Relaxed structures: P-4m2 Ga2AsP(112) [zincblende (110)] on F-43m CdSe(110)

2 cells of Ga2AsP(112) on 3 of CdSe(110), with [11-1] along [1-1-2]; the film is strained by −4.3% and −4.6% in the plane and +2.9% along its normal. The learned potential PET-MAD placed the film on the substrate, for up to three pairs of terminations. DFT then relaxed up to 6 Å on each side of the interface, with the rest of the substrate held and the rest of the film rigid, and the same atoms of each slab alone.

The interface (24 As, 33 Cd, 48 Ga, 24 P and 33 Se atoms), relaxed in r2SCAN+rVV10:
162
Lattice="4.3211 6.1109 0 -8.6421 6.1109 0 0 0 60.48" pbc="T T F"
Se -2.155 1.693 7.046
Se -6.476 7.804 7.046
Se -2.155 7.804 7.046
Cd 0.005 0.479 7.778
Cd -4.316 6.59 7.778
Cd 0.005 6.59 7.778
Cd -2.156 3.071 9.27
Cd 2.165 3.071 9.27
Cd -2.156 9.182 9.27
Se -4.318 4.598 9.44
Se 0.003 4.598 9.44
Se -4.318 10.708 9.44
Se -2.156 1.574 11.507
Se -6.477 7.685 11.507
Se -2.156 7.685 11.507
Cd 0.005 0.041 11.597
Cd -4.316 6.152 11.597
Cd 0.005 6.152 11.597
Cd -2.16 3.055 13.702
Cd 2.16 3.055 13.702
Se -4.321 4.583 13.702
Se 0 4.583 13.702
Cd -2.16 9.166 13.702
Se -4.321 10.694 13.702
Cd 0 0 15.863
Se -2.161 1.528 15.863
Cd -4.321 6.111 15.863
Cd 0 6.111 15.863
Se -6.482 7.639 15.863
Se -2.161 7.639 15.863
Cd -2.16 3.055 18.023
Cd 2.16 3.055 18.023
Se -4.321 4.583 18.023
Se 0 4.583 18.023
Cd -2.16 9.166 18.023
Se -4.321 10.694 18.023
Cd 0 0 20.184
Se -2.16 1.528 20.184
Cd -4.321 6.111 20.184
Cd 0 6.111 20.184
Se -6.482 7.639 20.184
Se -2.161 7.639 20.184
Cd -2.16 3.055 22.344
Cd 2.16 3.055 22.344
Se -4.321 4.583 22.344
Se 0 4.583 22.344
Cd -2.16 9.166 22.344
Se -4.321 10.694 22.344
Cd -8.566 6.209 24.411
Se -2.167 7.562 24.443
Se 2.189 7.609 24.431
Cd -4.373 6.124 24.513
Cd 0.027 6.084 24.516
Se -6.45 7.764 24.638
Cd -1.923 3.055 26.544
Se -4.251 4.329 26.46
Cd -2.206 9.138 26.55
Se -4.252 10.755 26.526
Se 0.025 4.762 26.79
Cd 2.243 3.171 26.881
Se 2.233 7.421 28.508
Se -2.952 7.591 28.601
Cd -0.465 6.634 28.693
Cd -4.213 12.101 28.766
Cd -4.153 5.077 28.961
Se 1.353 2.268 29.242
As -1.846 4.571 30.659
Ga -1.971 2.207 30.839
Ga -5.883 5.089 30.801
Ga -3.682 8.426 30.807
P -3.83 10.709 30.839
As -5.894 7.527 30.983
P 0.189 7.58 31.05
Ga 0.235 5.343 31.481
As -0.674 1.498 32.805
Ga -4.843 11.357 32.847
Ga -2.696 5.238 32.898
P -2.888 7.559 32.906
As -4.963 4.55 32.972
P 1.615 4.459 33.046
Ga -7.04 8.275 32.98
Ga -0.728 8.3 33.047
P -1.711 4.518 34.931
Ga -3.887 8.274 34.913
As -3.887 10.641 34.949
Ga -1.616 2.206 34.956
Ga 0.476 5.226 34.958
Ga -5.96 5.256 35.027
P -6.068 7.55 34.981
As 0.451 7.582 34.995
Ga -2.766 5.224 36.94
Ga -7.087 8.279 36.94
P -0.631 1.45 36.986
P -4.952 4.506 36.986
As 1.512 4.523 36.982
As -2.809 7.579 36.982
Ga -0.57 8.314 37.028
Ga -4.891 11.37 37.028
Ga -1.68 2.176 38.958
As -1.723 4.531 39
Ga -6.001 5.232 38.958
Ga 0.516 5.267 39.046
As -6.044 7.586 39
P 0.454 7.569 39.004
Ga -3.805 8.322 39.046
P -3.867 10.624 39.004
As -0.637 1.483 41.018
As -4.958 4.539 41.018
P 1.54 4.521 41.022
P -2.781 7.577 41.022
Ga -0.594 8.295 40.975
Ga -4.915 11.351 40.975
Ga -2.719 5.275 41.063
Ga -7.04 8.33 41.063
P -1.695 4.529 43.04
Ga 0.491 5.247 42.993
P -6.016 7.585 43.04
As 0.448 7.602 43.036
Ga -3.83 8.303 42.993
As -3.873 10.657 43.036
Ga -1.633 2.227 43.081
Ga -5.954 5.282 43.081
Ga -2.744 5.255 45.011
Ga -7.065 8.311 45.011
P -0.609 1.481 45.057
P -4.93 4.537 45.057
As 1.534 4.554 45.054
As -2.787 7.61 45.054
Ga -0.547 8.346 45.099
Ga -4.869 11.401 45.099
Ga -1.658 2.208 47.029
Ga -5.979 5.263 47.029
As -1.701 4.562 47.072
Ga 0.538 5.298 47.117
As -6.022 7.618 47.072
P 0.477 7.6 47.075
Ga -3.783 8.354 47.117
P -3.845 10.656 47.075
Ga -0.58 8.32 49.029
Ga -4.901 11.376 49.029
As -0.653 1.518 49.109
Ga 1.589 2.261 49.094
As -4.974 4.573 49.109
P 1.542 4.566 49.116
Ga -2.732 5.316 49.094
P -2.779 7.621 49.116
P -1.685 4.564 51.05
P -6.006 7.62 51.05
As 0.453 7.603 51.081
As -3.868 10.659 51.081
Ga -1.629 2.264 51.227
Ga 0.526 5.229 51.176
Ga -5.95 5.319 51.227
Ga -3.795 8.285 51.176
Ga 1.3 2.431 52.692
Ga -3.021 5.486 52.692
Ga 3.398 5.562 52.731
Ga -0.923 8.618 52.731
P -0.743 1.641 53.33
P -5.064 4.697 53.33
As 1.337 4.667 53.45
As -2.984 7.723 53.45

The strained slab of P-4m2 Ga2AsP(112) [zincblende (110)] alone (24 As, 48 Ga and 24 P atoms), relaxed in r2SCAN+rVV10:
96
Lattice="4.3211 6.1109 0 -8.6421 6.1109 0 0 0 36" pbc="T T F"
As -1.891 4.685 6.562
As -6.212 7.74 6.562
P 0.27 7.638 6.682
P -4.051 10.693 6.682
Ga -2.053 2.443 7.285
Ga 0.21 5.449 7.33
Ga -6.374 5.498 7.285
Ga -4.11 8.504 7.33
Ga -2.685 5.242 8.845
Ga -7.006 8.297 8.845
Ga -0.614 8.271 8.784
Ga -4.935 11.327 8.784
As -0.637 1.478 8.937
As -4.958 4.533 8.937
P 1.52 4.496 8.972
P -2.801 7.551 8.972
P -1.732 4.517 10.907
Ga 0.457 5.24 10.93
P -6.053 7.572 10.907
As 0.413 7.606 10.903
Ga -3.864 8.295 10.93
As -3.908 10.661 10.903
Ga -1.651 2.21 11.002
Ga -5.972 5.266 11.002
Ga -2.763 5.225 12.911
Ga -7.084 8.281 12.911
P -0.628 1.451 12.957
P -4.949 4.507 12.957
As 1.515 4.524 12.954
As -2.806 7.58 12.954
Ga -0.566 8.316 12.999
Ga -4.887 11.371 12.999
Ga -1.677 2.178 14.929
Ga -5.998 5.233 14.929
As -1.72 4.532 14.971
Ga 0.519 5.268 15.017
As -6.041 7.588 14.971
P 0.458 7.57 14.975
Ga -3.802 8.323 15.017
P -3.864 10.626 14.975
Ga -0.591 8.296 16.947
Ga -4.912 11.352 16.947
As -0.634 1.484 16.989
As -4.955 4.54 16.989
P 1.543 4.522 16.993
Ga -2.716 5.276 17.035
P -2.778 7.578 16.993
Ga -7.037 8.331 17.035
P -1.692 4.53 19.011
Ga 0.495 5.249 18.965
P -6.013 7.586 19.011
As 0.452 7.603 19.007
Ga -3.826 8.304 18.965
As -3.869 10.659 19.007
Ga -1.63 2.228 19.053
Ga -5.951 5.284 19.053
P -0.606 1.483 21.029
P -4.927 4.538 21.029
As 1.537 4.556 21.025
Ga -2.741 5.256 20.982
As -2.784 7.611 21.025
Ga -7.062 8.312 20.982
Ga -0.544 8.347 21.071
Ga -4.865 11.402 21.071
Ga -1.655 2.209 23
As -1.698 4.563 23.043
Ga -5.976 5.264 23
As -6.019 7.619 23.043
P 0.48 7.601 23.047
P -3.841 10.657 23.047
Ga 0.542 5.299 23.088
Ga -3.779 8.355 23.088
Ga -0.576 8.321 25
Ga -4.898 11.377 25
As -0.65 1.519 25.08
Ga 1.592 2.262 25.065
As -4.971 4.574 25.08
P 1.545 4.567 25.088
Ga -2.729 5.317 25.065
P -2.776 7.622 25.088
P -1.682 4.565 27.021
P -6.003 7.621 27.021
Ga 0.53 5.23 27.148
As 0.457 7.604 27.052
Ga -3.792 8.286 27.148
As -3.864 10.66 27.052
Ga -1.626 2.265 27.198
Ga -5.947 5.321 27.198
Ga 1.303 2.432 28.664
Ga -3.018 5.488 28.664
Ga 3.401 5.564 28.703
Ga -0.92 8.619 28.703
P -0.74 1.642 29.301
P -5.061 4.698 29.301
As 1.34 4.668 29.422
As -2.981 7.724 29.422
